Relaxed structures from a DFT study of interstitial F at the coincidence interface of NiAl(110) with O-terminated α-quartz SiO2(0001)

They can include metastable forms and reference structures, such as a clean host or a free molecule. Learned potentials proposed many of the starting structures, and made any amorphous part.

A periodic cell (Al64FNi64), relaxed in r2SCAN:
129
Lattice="11.455 0 0 0 11.455 0 0 0 11.455" pbc="T T T"
Ni 2.861 5.712 0.002
Ni 2.861 8.586 0.001
Ni 5.751 11.435 0.005
Ni 11.426 11.438 0.006
F 8.591 0.993 1.431
Al 1.463 1.434 1.429
Al 4.261 1.433 1.429
Al 6.905 1.546 1.426
Al 10.274 1.55 1.432
Al 1.426 4.281 1.429
Al 4.299 4.282 1.43
Al 7.169 4.319 1.429
Al 10.011 4.319 1.429
Al 1.441 7.144 1.429
Al 4.283 7.145 1.43
Al 7.149 7.15 1.429
Al 10.03 7.151 1.429
Al 1.428 10.018 1.429
Al 4.296 10.018 1.43
Al 7.15 9.96 1.429
Al 10.028 9.96 1.431
Ni 2.862 2.864 2.873
Ni 5.73 2.901 2.925
Ni 11.452 2.905 2.927
Ni 0.013 5.726 2.864
Ni 2.863 5.711 2.857
Ni 5.713 5.725 2.865
Ni 8.589 5.77 2.885
Ni 8.588 8.549 2.892
Ni 0.028 8.556 2.864
Ni 2.862 8.585 2.858
Ni 5.697 8.558 2.864
Ni 2.862 11.447 2.861
Ni 5.751 11.438 2.854
Ni 11.427 11.436 2.853
Ni 8.593 3.049 2.996
Ni 8.591 11.198 3.134
Al 1.424 1.421 4.289
Al 4.3 1.421 4.289
Al 7.176 1.428 4.308
Al 10.003 1.428 4.308
Al 1.443 4.297 4.309
Al 4.282 4.296 4.309
Al 7.137 4.336 4.338
Al 10.044 4.337 4.34
Al 1.447 7.148 4.294
Al 4.278 7.148 4.294
Al 7.138 7.15 4.312
Al 10.041 7.151 4.311
Al 1.435 10.019 4.29
Al 4.289 10.02 4.29
Al 7.106 9.953 4.353
Al 10.074 9.951 4.352
Ni 2.862 0 5.718
Ni 2.863 2.844 5.725
Ni 0.005 2.852 5.74
Ni 5.72 2.853 5.739
Ni 0.029 5.732 5.741
Ni 2.862 5.714 5.73
Ni 5.696 5.731 5.741
Ni 0.04 8.569 5.742
Ni 2.862 8.596 5.719
Ni 5.684 8.57 5.741
Ni 0.009 11.453 5.731
Ni 5.715 11.453 5.733
Ni 8.59 2.888 5.75
Ni 8.591 5.742 5.751
Ni 8.59 8.549 5.756
Ni 8.59 11.422 5.764
Al 1.434 1.422 7.157
Al 4.29 1.422 7.157
Al 7.16 1.425 7.157
Al 10.019 1.423 7.157
Al 1.44 4.28 7.157
Al 4.284 4.28 7.157
Al 7.143 4.302 7.157
Al 10.037 4.301 7.158
Al 1.458 7.153 7.157
Al 4.266 7.152 7.157
Al 7.133 7.15 7.156
Al 10.046 7.151 7.157
Al 1.442 10.025 7.157
Al 4.281 10.025 7.157
Al 7.14 9.999 7.157
Al 10.039 9.999 7.157
Ni 8.589 11.421 8.55
Ni 2.862 -0.001 8.595
Ni 2.863 2.844 8.588
Ni 0.004 2.852 8.574
Ni 5.72 2.853 8.575
Ni 8.589 2.887 8.564
Ni 0.029 5.731 8.573
Ni 2.862 5.715 8.585
Ni 5.695 5.732 8.573
Ni 8.59 5.743 8.564
Ni 8.589 8.55 8.557
Ni 0.039 8.571 8.572
Ni 2.862 8.596 8.596
Ni 5.684 8.57 8.572
Ni 0.009 11.453 8.582
Ni 5.714 11.452 8.581
Al 1.425 1.421 10.025
Al 4.3 1.421 10.025
Al 7.175 1.427 10.006
Al 10.002 1.427 10.006
Al 1.442 4.296 10.005
Al 4.281 4.297 10.005
Al 7.136 4.337 9.976
Al 10.044 4.336 9.975
Al 1.446 7.148 10.02
Al 4.277 7.148 10.02
Al 7.138 7.151 10.002
Al 10.041 7.151 10.002
Al 1.435 10.02 10.024
Al 4.289 10.019 10.024
Al 7.105 9.952 9.961
Al 10.072 9.954 9.962
Ni 8.585 11.199 11.182
Ni 8.589 3.049 11.318
Ni 2.863 2.864 11.441
Ni 5.727 2.905 11.388
Ni 11.453 2.901 11.388
Ni 0.013 5.725 11.449
Ni 5.711 5.726 11.449
Ni 8.591 5.77 11.428
Ni 8.59 8.549 11.423
Ni 0.026 8.558 11.45
Ni 5.697 8.556 11.45
Ni 2.863 11.446 11.454

A periodic cell (Al64FNi64), relaxed in r2SCAN:
129
Lattice="11.455 0 0 0 11.455 0 0 0 11.455" pbc="T T T"
Ni 11.444 0.005 0.035
Ni 2.911 2.923 0.009
Ni 11.445 2.851 0.035
Ni 2.862 5.737 0.002
Ni 2.861 8.575 0.001
Ni 2.913 11.39 0.008
Al 1.559 1.427 1.194
Al 4.329 1.43 1.449
Al 7.159 1.429 1.43
Al 9.966 1.427 1.429
Al 4.344 4.335 1.419
Al 7.16 4.31 1.419
Al 9.96 4.353 1.385
Al 1.433 7.155 1.44
Al 4.31 7.155 1.424
Al 7.157 7.156 1.414
Al 10.007 7.157 1.421
Al 4.344 9.976 1.418
Al 7.159 10.002 1.42
Al 9.959 9.96 1.386
Al 1.436 4.307 1.458
Al 1.437 10.005 1.458
F 0.975 1.434 2.872
Ni 5.78 2.885 2.871
Ni 8.559 2.889 2.87
Ni 3.054 2.988 2.873
Ni 11.207 3.139 2.871
Ni 2.896 5.748 2.87
Ni 5.751 5.748 2.872
Ni 8.557 5.757 2.87
Ni 11.429 5.764 2.872
Ni 11.432 8.548 2.872
Ni 2.897 8.562 2.87
Ni 5.749 8.562 2.871
Ni 8.556 8.557 2.87
Ni 11.21 11.174 2.869
Ni 3.053 11.325 2.871
Ni 5.779 11.429 2.872
Ni 8.558 11.422 2.871
Al 4.329 1.429 4.294
Al 7.159 1.428 4.312
Al 9.965 1.427 4.313
Al 1.437 4.306 4.285
Al 4.345 4.336 4.324
Al 7.16 4.31 4.323
Al 1.433 7.156 4.302
Al 4.31 7.155 4.318
Al 7.159 7.157 4.328
Al 10.006 7.157 4.321
Al 1.438 10.006 4.285
Al 4.343 9.975 4.324
Al 7.159 10.001 4.322
Al 9.96 4.352 4.356
Al 9.96 9.961 4.355
Al 1.563 1.428 4.55
Ni 11.445 0.007 5.707
Ni 11.445 2.85 5.707
Ni 2.912 2.926 5.734
Ni 0.006 5.731 5.746
Ni 2.861 5.738 5.741
Ni 0.006 8.582 5.745
Ni 2.861 8.573 5.741
Ni 2.913 11.387 5.734
Ni 5.733 11.448 5.75
Ni 5.735 2.865 5.751
Ni 8.565 2.863 5.764
Ni 5.74 5.739 5.766
Ni 8.578 5.74 5.778
Ni 5.739 8.572 5.766
Ni 8.578 8.572 5.778
Ni 8.563 11.449 5.765
Al 1.442 1.428 7.197
Al 4.289 1.429 7.162
Al 7.153 1.429 7.178
Al 10.026 1.428 7.164
Al 1.429 4.287 7.16
Al 4.304 4.308 7.179
Al 7.157 4.293 7.184
Al 10.029 4.288 7.172
Al 1.43 7.156 7.17
Al 4.287 7.156 7.176
Al 7.161 7.156 7.194
Al 10.035 7.157 7.179
Al 1.429 10.025 7.16
Al 4.304 10.004 7.179
Al 7.156 10.018 7.183
Al 10.028 10.024 7.171
Ni 5.719 0.001 8.598
Ni 8.594 0 8.598
Ni 0 2.858 8.599
Ni 2.871 2.872 8.598
Ni 5.72 2.857 8.599
Ni 8.595 2.857 8.599
Ni 0.008 5.718 8.599
Ni 2.852 5.724 8.599
Ni 5.722 5.729 8.599
Ni 8.605 5.718 8.599
Ni 0.009 8.596 8.598
Ni 2.852 8.588 8.599
Ni 5.722 8.583 8.599
Ni 8.605 8.594 8.598
Ni 2.872 11.441 8.598
Ni 0.001 11.453 8.599
Al 1.442 1.428 10
Al 4.29 1.429 10.034
Al 7.152 1.429 10.019
Al 10.026 1.429 10.033
Al 1.429 4.287 10.037
Al 4.303 4.308 10.018
Al 7.156 4.293 10.014
Al 10.028 4.289 10.026
Al 1.431 7.156 10.027
Al 4.287 7.155 10.021
Al 7.16 7.156 10.003
Al 10.034 7.157 10.018
Al 1.429 10.025 10.037
Al 4.304 10.004 10.018
Al 7.155 10.018 10.013
Al 10.028 10.023 10.025
Ni 5.734 2.864 11.447
Ni 8.566 2.863 11.433
Ni 5.739 5.739 11.432
Ni 8.578 5.741 11.42
Ni 5.739 8.573 11.431
Ni 8.577 8.572 11.42
Ni 5.734 11.448 11.448
Ni 8.563 11.448 11.431
Ni 0.007 5.732 11.451
Ni 0.007 8.581 11.452

A periodic cell (Al64FNi64), relaxed in r2SCAN:
129
Lattice="11.455 0 0 0 11.455 0 0 0 11.455" pbc="T T T"
Ni 0.001 2.891 0.027
Ni 2.895 2.863 0.022
Ni 8.563 2.863 0.021
Ni 2.907 5.741 0.008
Ni 8.551 5.74 0.007
Ni 0.002 5.755 0.029
Ni 0.001 8.556 0.028
Ni 2.907 8.571 0.008
Ni 8.549 8.572 0.007
Ni 0.002 11.421 0.027
Ni 2.894 11.449 0.02
Ni 8.563 11.449 0.021
Al 1.441 1.428 1.427
Al 4.308 1.428 1.432
Al 7.149 1.428 1.432
Al 10.017 1.429 1.426
Al 1.453 4.31 1.427
Al 4.314 4.293 1.429
Al 7.144 4.293 1.429
Al 10.005 4.31 1.426
Al 1.458 7.156 1.427
Al 4.325 7.156 1.425
Al 7.133 7.155 1.424
Al 9.999 7.155 1.426
Al 1.453 10.002 1.426
Al 4.314 10.018 1.429
Al 7.143 10.018 1.428
Al 10.004 10.002 1.425
Ni 0 2.884 2.807
Ni 0.001 5.749 2.836
Ni 2.896 5.739 2.846
Ni 8.562 5.74 2.846
Ni 0 8.563 2.834
Ni 2.895 8.573 2.846
Ni 8.562 8.572 2.845
Ni 0.001 11.428 2.807
Ni 5.728 0 2.865
Ni 2.88 2.863 2.851
Ni 5.729 2.856 2.865
Ni 8.577 2.864 2.852
Ni 5.729 5.729 2.863
Ni 5.729 8.584 2.864
Ni 2.88 11.448 2.852
Ni 8.577 11.448 2.851
Al 1.455 4.335 4.241
Al 10.003 4.337 4.241
Al 1.453 9.977 4.241
Al 10.002 9.975 4.24
Al 1.422 1.428 4.257
Al 4.293 1.428 4.295
Al 7.165 1.428 4.295
Al 10.034 1.428 4.258
Al 4.309 4.308 4.281
Al 7.148 4.308 4.281
Al 1.449 7.156 4.275
Al 4.306 7.156 4.297
Al 7.151 7.156 4.297
Al 10.009 7.156 4.275
Al 4.309 10.005 4.282
Al 7.148 10.004 4.281
Ni 0.001 2.991 5.531
Ni 11.453 11.321 5.53
Ni 2.866 2.921 5.672
Ni 5.729 2.871 5.713
Ni 8.593 2.925 5.673
Ni 0.003 5.75 5.688
Ni 2.871 5.737 5.724
Ni 5.728 5.724 5.733
Ni 8.586 5.738 5.724
Ni 0.002 8.562 5.688
Ni 2.87 8.575 5.724
Ni 5.728 8.588 5.733
Ni 8.587 8.573 5.725
Ni 2.862 11.391 5.675
Ni 5.729 11.44 5.713
Ni 8.593 11.388 5.673
Al 1.679 1.433 7.029
Al 9.777 1.429 7.025
Al 4.328 1.429 7.143
Al 7.129 1.428 7.143
Al 1.414 4.306 7.148
Al 10.044 4.306 7.147
Al 1.413 10.005 7.149
Al 10.043 10.006 7.148
Al 4.29 4.287 7.156
Al 7.167 4.287 7.156
Al 1.432 7.157 7.152
Al 4.3 7.156 7.154
Al 7.157 7.156 7.155
Al 10.026 7.156 7.152
Al 4.29 10.025 7.155
Al 7.167 10.025 7.156
F 0 1.422 7.606
Ni 2.837 0.005 8.595
Ni 8.618 0.007 8.595
Ni 2.838 2.852 8.596
Ni 5.728 2.859 8.585
Ni 8.621 2.851 8.596
Ni 2.875 5.731 8.578
Ni 5.729 5.717 8.576
Ni 8.583 5.73 8.579
Ni 0 5.764 8.61
Ni 0 8.549 8.612
Ni 2.877 8.58 8.579
Ni 5.729 8.594 8.577
Ni 8.582 8.581 8.579
Ni 5.728 11.453 8.585
Ni 0.004 3.137 8.831
Ni 0.002 11.173 8.835
Al 4.295 1.428 10.014
Al 7.163 1.429 10.014
Al 4.302 4.289 10.012
Al 7.156 4.288 10.012
Al 1.451 7.155 10.034
Al 4.309 7.156 10.006
Al 7.149 7.155 10.006
Al 10.006 7.155 10.035
Al 4.302 10.023 10.012
Al 7.156 10.024 10.012
Al 1.442 1.429 10.075
Al 10.015 1.428 10.075
Al 1.487 4.352 10.081
Al 9.973 4.35 10.08
Al 1.487 9.959 10.081
Al 9.971 9.96 10.082
Ni 5.728 0 11.446
Ni 5.73 2.857 11.446
Ni 5.729 5.718 11.435
Ni 5.729 8.594 11.435

A periodic cell (Al64FNi64), relaxed in r2SCAN:
129
Lattice="11.455 0 0 0 11.455 0 0 0 11.455" pbc="T T T"
Ni 2.876 2.85 0.004
Ni 8.581 2.849 0.003
Ni 0.001 2.881 0.035
Ni 2.906 5.733 0.013
Ni 8.551 5.732 0.013
Ni 0.001 5.753 0.028
Ni 0 8.56 0.021
Ni 2.895 8.57 0.012
Ni 5.728 8.588 0
Ni 8.561 8.571 0.012
Ni 0.001 11.415 0.02
Ni 2.87 11.45 0.009
Ni 8.586 11.451 0.01
Al 1.43 1.423 1.428
Al 4.3 1.425 1.428
Al 7.156 1.425 1.428
Al 10.026 1.424 1.428
Al 1.451 4.303 1.428
Al 4.309 4.277 1.429
Al 7.148 4.277 1.428
Al 10.006 4.303 1.428
Al 7.132 7.15 1.428
Al 1.457 7.152 1.429
Al 4.324 7.15 1.428
Al 9.999 7.152 1.427
Al 1.447 10.001 1.428
Al 4.306 10.023 1.428
Al 7.15 10.023 1.427
Al 10.008 10.001 1.427
Ni 0 2.88 2.821
Ni 2.906 5.732 2.843
Ni 8.55 5.733 2.843
Ni 0 5.753 2.829
Ni -0.001 8.561 2.834
Ni 2.894 8.571 2.844
Ni 8.561 8.571 2.844
Ni 0 11.414 2.835
Ni 2.87 11.45 2.846
Ni 8.585 11.45 2.845
Ni 5.727 0.003 2.86
Ni 2.875 2.849 2.852
Ni 5.728 2.847 2.866
Ni 8.581 2.849 2.853
Ni 5.728 5.707 2.866
Ni 5.728 8.588 2.855
Al 1.485 4.349 4.232
Al 9.97 4.351 4.233
Al 1.453 9.967 4.247
Al 10.002 9.966 4.246
Al 1.413 1.42 4.277
Al 4.29 1.426 4.296
Al 7.166 1.427 4.296
Al 10.042 1.419 4.277
Al 4.301 4.283 4.295
Al 7.155 4.283 4.295
Al 1.452 7.152 4.273
Al 4.312 7.155 4.291
Al 7.143 7.155 4.29
Al 10.004 7.152 4.273
Al 4.308 10.007 4.276
Al 7.147 10.006 4.276
Ni -0.001 3.105 5.45
Ni 11.452 11.255 5.591
Ni 2.839 2.864 5.731
Ni 5.728 2.855 5.724
Ni 8.618 2.867 5.732
Ni 2.893 5.745 5.721
Ni 5.728 5.717 5.727
Ni 8.561 5.747 5.721
Ni 0.002 5.753 5.693
Ni 0.001 8.532 5.7
Ni 2.877 8.578 5.72
Ni 5.727 8.591 5.728
Ni 8.577 8.576 5.721
Ni 2.86 11.401 5.66
Ni 5.728 11.439 5.712
Ni 8.593 11.397 5.658
Al 1.684 1.301 7.158
Al 9.772 1.297 7.153
Al 4.329 1.414 7.155
Al 7.127 1.413 7.156
F -0.001 1.859 7.155
Al 1.44 4.343 7.156
Al 4.294 4.285 7.155
Al 7.162 4.285 7.155
Al 10.016 4.343 7.154
Al 1.441 7.152 7.156
Al 4.307 7.158 7.155
Al 7.149 7.158 7.156
Al 10.015 7.151 7.155
Al 1.421 9.983 7.156
Al 4.291 10.021 7.155
Al 7.164 10.021 7.156
Al 10.034 9.983 7.156
Ni 2.839 2.867 8.579
Ni 5.727 2.856 8.586
Ni 8.619 2.865 8.579
Ni 2.893 5.746 8.59
Ni 5.729 5.716 8.584
Ni 8.564 5.744 8.59
Ni 0 5.753 8.617
Ni 11.454 8.532 8.612
Ni 2.879 8.576 8.591
Ni 5.728 8.591 8.583
Ni 8.577 8.577 8.591
Ni 5.727 11.439 8.599
Ni 0.001 11.254 8.721
Ni 2.862 11.398 8.652
Ni 8.593 11.402 8.652
Ni 0.005 3.104 8.859
Al 1.415 1.42 10.034
Al 4.29 1.426 10.015
Al 7.165 1.427 10.015
Al 10.043 1.42 10.034
Al 4.301 4.283 10.016
Al 7.155 4.282 10.016
Al 1.452 7.152 10.038
Al 4.313 7.155 10.02
Al 7.144 7.154 10.02
Al 10.004 7.151 10.038
Al 4.309 10.006 10.035
Al 7.148 10.007 10.035
Al 9.973 4.348 10.078
Al 1.486 4.351 10.079
Al 1.454 9.965 10.064
Al 10.002 9.967 10.065
Ni 5.728 2.848 11.445
Ni 5.728 5.706 11.444
Ni 5.727 0.004 11.451

A periodic cell (Al92FNi92O96Si40), relaxed in r2SCAN with the first 54 atoms held:
321
Lattice="8.5906 0 0 0 20.2483 0 -0.2055 -1.1179 22.9978" pbc="T T T"
Al 0.323 1.729 0.011
Al 5.979 9.548 0.025
Al 0.394 13.598 -0.001
Ni 4.376 11.595 0.145
Ni 4.623 15.631 0.084
Ni 7.573 15.771 0.084
Al 6.074 5.73 0.183
Ni 1.766 19.882 0.2
Ni 4.412 19.917 0.238
Ni 7.407 20.069 0.189
Ni 7.306 3.6 0.286
Ni 2.131 4.267 0.263
Ni 1.568 7.398 0.301
Ni 7.726 11.599 0.334
Ni 4.506 3.777 0.377
Ni 7.671 7.635 0.387
Ni 3.167 9.546 0.438
Ni 1.755 11.624 0.533
O 2.204 10.683 20.132
Si 1.721 12.199 20.113
Si 6.151 -0.818 20.418
Si 1.805 7.101 20.401
Si 5.924 9.851 20.381
Si 6.051 14.707 20.443
Si 1.688 17.089 20.406
Si 5.831 4.633 20.533
Si 1.35 2.234 20.606
O 5.475 0.411 21.19
O 1.165 8.38 21.202
O 6.087 8.532 21.294
O 2.344 15.921 21.348
O 1.01 3.581 21.419
O 5.422 11.062 21.354
O 6.557 13.489 21.383
O 5.229 15.69 21.448
O 6.41 18.176 21.432
O 2.326 6.003 21.451
Al 2.36 9.73 21.535
O 0.728 17.831 21.503
O 6.87 3.853 21.569
O 1.46 12.817 21.64
O 1.416 0.973 21.668
O 4.889 5.296 21.715
Al -0.101 4.444 22.546
Al 3.287 5 22.596
Al 5.874 12.322 22.563
Al 5.809 16.915 22.613
Al 5.644 0.659 22.918
Al 0.334 8.46 22.94
Al 3.006 16.685 22.894
Al 0.069 16.781 22.876
Al 2.833 0.674 22.972
Al 2.891 12.56 22.989
Ni 1.487 14.754 22.977
Ni 4.699 13.729 1.82
Ni 4.662 17.787 1.835
Ni 7.375 17.81 1.772
Ni 7.426 13.734 1.915
Al 3.175 15.741 1.94
Ni 1.738 17.766 1.903
Ni 7.423 1.647 2.012
Al 0.363 3.65 2.042
Al 0.329 15.731 1.966
Al 6.058 15.756 1.975
Al 0.27 19.819 2.047
Ni 1.721 1.556 2.069
Ni 4.569 1.604 2.083
Ni 7.554 5.646 2.068
Ni 4.499 5.67 2.068
Al 6.011 7.645 2.083
Al 3.2 7.731 2.053
Ni 7.482 9.659 2.058
Al 6.047 11.706 2.067
Ni 1.758 13.702 2.096
Al 3.125 19.812 2.125
Al 6.003 19.859 2.062
Al 6.001 3.655 2.208
Ni 1.771 5.696 2.186
Ni 4.725 9.704 2.187
Al 3.27 11.682 2.249
Al 3.119 3.588 2.259
Al 0.371 7.69 2.265
Ni 1.688 9.714 2.308
Al 0.284 11.712 2.317
Al 0.27 17.762 3.917
Al 3.188 17.765 3.939
Al 6.032 13.737 4.042
Ni 1.752 15.739 3.952
Ni 7.458 15.742 3.996
Ni 4.622 15.763 3.978
Al 6.04 17.78 3.961
Al 0.28 1.585 4.101
Al 3.146 1.574 4.148
Al 6.037 1.585 4.12
Ni 7.491 3.609 4.126
Al 0.317 5.631 4.144
Al 6.034 5.626 4.112
Ni 4.612 7.646 4.074
Ni 7.443 7.638 4.106
Al 0.298 13.74 4.107
Al 3.221 13.735 4.075
Ni 1.686 19.803 4.077
Ni 4.605 19.796 4.065
Ni 7.458 19.8 4.067
Ni 1.684 3.602 4.194
Ni 4.6 3.601 4.189
Al 3.172 5.629 4.172
Ni 1.798 7.668 4.164
Al 0.288 9.688 4.216
Al 3.212 9.684 4.192
Al 6.071 9.677 4.159
Ni 1.775 11.706 4.236
Ni 4.665 11.697 4.218
Ni 7.425 11.733 4.216
Ni 1.722 17.784 5.88
Al 0.358 15.733 6.038
Al 3.14 15.742 6.026
Al 6.036 15.744 6.041
Ni 7.494 17.746 5.983
Ni 4.576 17.785 5.996
Ni 7.484 5.632 6.139
Al 3.202 7.645 6.138
Al 6.038 7.635 6.132
Ni 1.77 13.7 6.149
Ni 4.615 13.73 6.149
Al 0.295 19.796 6.117
Al 3.139 19.811 6.075
Al 6.039 19.794 6.087
Ni 1.677 1.574 6.187
Ni 4.626 1.594 6.165
Ni 7.474 1.563 6.193
Al 0.294 3.608 6.24
Al 3.135 3.595 6.19
Al 6.075 3.584 6.213
Ni 1.712 5.643 6.172
Ni 4.629 5.585 6.171
Al 0.31 7.661 6.16
Ni 1.748 9.695 6.213
Ni 4.638 9.667 6.206
Ni 7.468 9.671 6.185
Al 0.299 11.706 6.239
Al 3.208 11.701 6.214
Al 6.055 11.722 6.239
Ni 7.465 13.733 6.165
Al 3.087 17.771 7.944
Ni 7.589 15.742 8.018
Ni 4.492 15.768 8.019
Al 6.033 17.741 7.961
Al 0.36 17.752 7.956
Ni 4.542 19.761 8.046
Al 3.146 1.562 8.101
Al 3.157 5.619 8.127
Al 6.09 5.607 8.133
Ni 4.599 7.648 8.125
Ni 1.806 7.671 8.11
Ni 7.441 7.661 8.149
Al 0.362 13.709 8.15
Ni 7.474 19.763 8.147
Al 6.055 1.502 8.206
Al 0.287 1.554 8.247
Ni 4.556 3.574 8.211
Al 0.293 5.674 8.216
Al 0.297 9.678 8.202
Al 3.196 9.669 8.18
Al 6.066 9.679 8.165
Al 3.22 13.706 8.194
Al 5.966 13.811 8.23
Ni 1.738 19.809 8.221
Ni 1.729 3.607 8.321
Ni 1.8 11.711 8.259
Ni 4.636 11.689 8.259
Ni 7.397 11.75 8.349
Ni 1.783 15.681 8.274
Ni 7.556 3.587 8.365
Ni 6.077 15.807 9.842
Ni 4.546 17.712 9.758
Ni 7.467 17.799 9.791
Ni 4.637 5.715 9.946
Ni 7.496 13.788 9.94
Ni 1.702 17.755 9.943
Ni 4.52 1.518 10
Ni 1.786 5.653 10.017
Ni 0.384 7.661 10.049
Ni 4.67 9.649 10.017
Ni 1.838 1.55 10.06
Ni 7.426 5.694 10.121
Ni 7.442 9.577 10.081
Ni 1.74 9.721 10.052
Ni 1.789 13.634 10.1
Ni 7.435 1.549 10.181
Al 5.993 3.572 10.164
Al 6.031 7.665 10.236
Ni 5.899 19.679 10.162
Al 0.194 -0.457 10.316
Al 3.265 11.621 10.347
Al 0.3 11.733 10.325
Al 0.242 15.831 10.312
Al 3.295 15.775 10.342
Al 3.138 7.679 10.434
Al 3.234 3.652 10.503
Al 3.303 19.694 10.454
Al 0.4 3.583 10.58
Al 6.047 11.711 10.576
O 4.575 12.34 11.627
O 7.63 11.313 11.708
O 3.157 14.525 11.657
Al 5.996 17.456 11.659
F 6.123 3.658 11.945
O 0.195 15.313 12.021
Al 5.444 0.853 12.131
O 3.598 4.115 12.247
O 7.158 5.88 12.234
Al 0.963 8.057 12.219
Al 1.388 18.291 12.163
O 0.363 -0.497 12.295
O 0.575 4.207 12.271
Al 5.368 5.356 12.274
O 2.781 7.968 12.308
O 7.129 1.291 12.435
O 2.929 19.16 12.513
Si 3.954 13.503 12.654
O 4.634 17.135 12.732
O 7.244 17.358 12.878
Si 8.337 5.266 13.132
O 4.99 6.816 13.125
O 0.465 9.444 13.102
Si 8.151 10.747 13.188
Si 8.211 16.157 13.235
Si 8.273 0.599 13.308
O 4.525 1.773 13.274
Si 4.028 18.406 13.441
Si 3.98 3.223 13.549
Si 3.853 7.806 13.544
O 5.14 14.269 13.473
O 0.679 6.626 13.682
O 2.97 12.714 13.71
O 1.001 17.202 13.677
O 5.215 19.53 13.713
O 0.411 11.979 13.824
O 0.726 1.683 13.887
O 4.45 9.246 13.991
O 6.817 10.423 14.016
O 5.137 4.304 14.094
O 7.566 15.172 14.354
O 7.709 4.653 14.514
O 7.622 -0.165 14.597
O 2.826 3.102 14.67
Si 1.768 12.185 14.691
O 3.024 7.174 14.786
Si 6.087 14.587 14.767
O 3.286 17.944 14.808
Si 5.723 9.655 14.899
Si 6.143 -0.581 15.082
Si 1.653 2.099 15.143
Si 1.812 17.384 15.138
Si 1.487 6.937 15.156
Si 6.284 4.44 15.252
O 2.037 10.774 15.46
O 6.323 8.32 15.606
O 6.239 13.187 15.551
O 1.731 15.915 15.711
O 2.167 0.705 15.786
O 0.966 8.306 15.841
O 1.522 13.304 15.832
O 5.441 15.689 15.771
O 6.121 18.255 15.824
O 5.476 0.56 15.99
O 5.279 10.714 16.025
O 6.263 3.088 16.111
O 1.39 5.64 16.092
O 5.897 5.718 16.139
O 1.128 18.487 16.077
O 0.902 2.973 16.288
Si 1.545 9.671 16.554
Si 6.085 7.203 16.746
Si 5.721 12.127 16.659
Si 1.573 14.651 16.701
Si 5.752 16.962 16.728
Si 1.693 -0.427 16.838
Si 5.688 1.834 16.953
Si 1.208 4.357 17.073
O 4.388 12.652 17.391
O 2.824 9.282 17.453
O 0.351 10.261 17.476
O 0.195 14.781 17.537
O 4.264 2.221 17.616
O 4.769 7.533 17.606
O 2.874 14.737 17.647
O 4.406 17.226 17.595
O 2.977 -0.804 17.727
O 0.454 0.122 17.69
O 7.408 7.135 17.683
O 6.92 11.94 17.704
O 7.056 16.735 17.662
O -0.139 4.658 17.929
O 2.548 4.196 18.001
O 6.754 1.441 18.079
Si 3.843 13.731 18.45
Si 3.858 8.565 18.453
Si 8.051 11.136 18.513
Si 8.14 15.899 18.52
Si 3.866 18.401 18.584
Si 3.595 3.175 18.735
Si 7.952 6 18.693
Si 8.037 0.763 18.763
O 0.802 16.75 19.089
O 4.809 9.623 19.209
O 0.375 12.279 19.228
O 5.111 14.416 19.159
O 5.202 19.073 19.156
O 0.662 6.542 19.442
O 0.182 1.96 19.545
O 4.833 3.898 19.505
O 3.047 7.697 19.559
O 7.333 10.21 19.629
O 2.933 13.097 19.595
O 6.741 5.651 19.7
O 7.59 -0.399 19.782
O 2.767 2.321 19.827
O 7.412 15.321 19.828
O 2.954 17.913 19.819
